Relaxed surfaces of Zn15Al (P-6m2)

Miller indices refer to the conventional cell with roughly a = 5.2 Å, c = 9.8 Å. A slab's termination, or an adsorbate's site, needn't be the most stable one. Unless it was free, the lattice is the bulk crystal's, which may come from another functional.

A (20-23) slab (6 Al and 90 Zn atoms), relaxed in r2SCAN+rVV10 with the first 40 atoms held:
96
Lattice="5.2 0 0 2.6 23.826 0 0 0 25.0663" pbc="T T F"
Zn 2.6 2.659 10.68
Zn 5.2 2.662 10.679
Zn 3.898 14.574 10.677
Zn 6.502 14.574 10.677
Zn 2.6 5.529 10.831
Zn 5.2 5.529 10.831
Zn 3.9 17.442 10.831
Zn 6.5 17.442 10.831
Zn 1.298 7.973 11.601
Zn 3.902 7.973 11.601
Zn 2.6 19.884 11.603
Zn 5.2 19.884 11.6
Zn 1.3 10.847 11.758
Zn 3.9 10.847 11.758
Al 2.6 22.76 11.758
Zn 5.2 22.76 11.758
Zn 1.302 1.384 12.532
Zn 3.898 1.384 12.532
Zn 2.6 13.298 12.534
Zn 5.2 13.295 12.535
Zn 1.3 4.252 12.686
Zn 3.9 4.252 12.686
Zn 2.6 16.165 12.686
Zn 5.2 16.165 12.686
Zn 2.6 6.694 13.458
Zn 5.2 6.694 13.455
Zn 3.898 18.609 13.455
Zn 6.502 18.609 13.455
Al 2.6 9.57 13.613
Zn 5.2 9.571 13.613
Zn 3.9 21.483 13.613
Zn 6.5 21.483 13.613
Zn 2.6 0.108 14.389
Zn 5.2 0.105 14.39
Zn 3.902 12.02 14.387
Zn 6.498 12.02 14.387
Zn 2.6 2.976 14.54
Zn 5.2 2.976 14.54
Zn 3.9 14.889 14.54
Zn 6.5 14.889 14.54
Zn 2.598 8.885 7.169
Zn 5.198 8.875 7.151
Zn 3.894 20.172 7.32
Zn 6.51 20.172 7.32
Al 2.6 1.032 7.593
Zn 5.2 1.095 7.675
Zn 5.202 22.305 7.741
Zn 1.3 11.019 7.834
Zn 3.895 11.019 7.834
Zn 2.601 22.358 7.809
Zn 3.9 13.786 7.936
Zn 6.499 13.786 7.935
Zn 2.6 5.292 8.013
Zn 5.199 5.289 8.02
Zn 1.301 3.168 8.383
Zn 3.899 3.168 8.382
Zn 2.598 15.901 8.751
Zn 5.199 15.923 8.774
Zn 2.601 18.544 8.808
Zn 1.298 7.283 8.905
Zn 3.9 7.285 8.903
Zn 5.202 18.625 8.885
Zn 1.312 0.193 9.81
Zn 3.888 0.191 9.809
Zn 5.2 9.468 9.849
Zn 2.599 12.299 9.848
Zn 2.601 9.478 9.853
Al 5.198 12.289 9.86
Zn 3.904 21.208 9.854
Zn 6.497 21.207 9.853
Zn 1.299 5.356 15.306
Zn 3.904 5.359 15.307
Zn 1.288 8.166 15.377
Zn 3.912 8.165 15.376
Zn 2.599 17.123 15.423
Zn 5.2 17.12 15.418
Zn 2.598 21.32 16.014
Al 5.198 21.336 15.982
Zn 2.6 10.644 16.333
Zn 5.199 10.617 16.304
Zn 3.891 19.14 16.269
Zn 6.507 19.14 16.27
Zn 2.602 13.387 16.441
Zn 5.2 13.368 16.418
Zn 1.307 2.126 16.708
Zn 3.901 2.126 16.707
Zn 3.89 23.445 16.674
Zn 6.505 23.445 16.674
Zn 3.904 15.533 17.164
Zn 6.496 15.532 17.165
Zn 2.602 6.881 17.346
Zn 2.603 4.248 17.354
Zn 5.203 4.214 17.387
Al 5.202 6.825 17.434
Zn 1.306 9.069 17.956
Zn 3.897 9.069 17.955
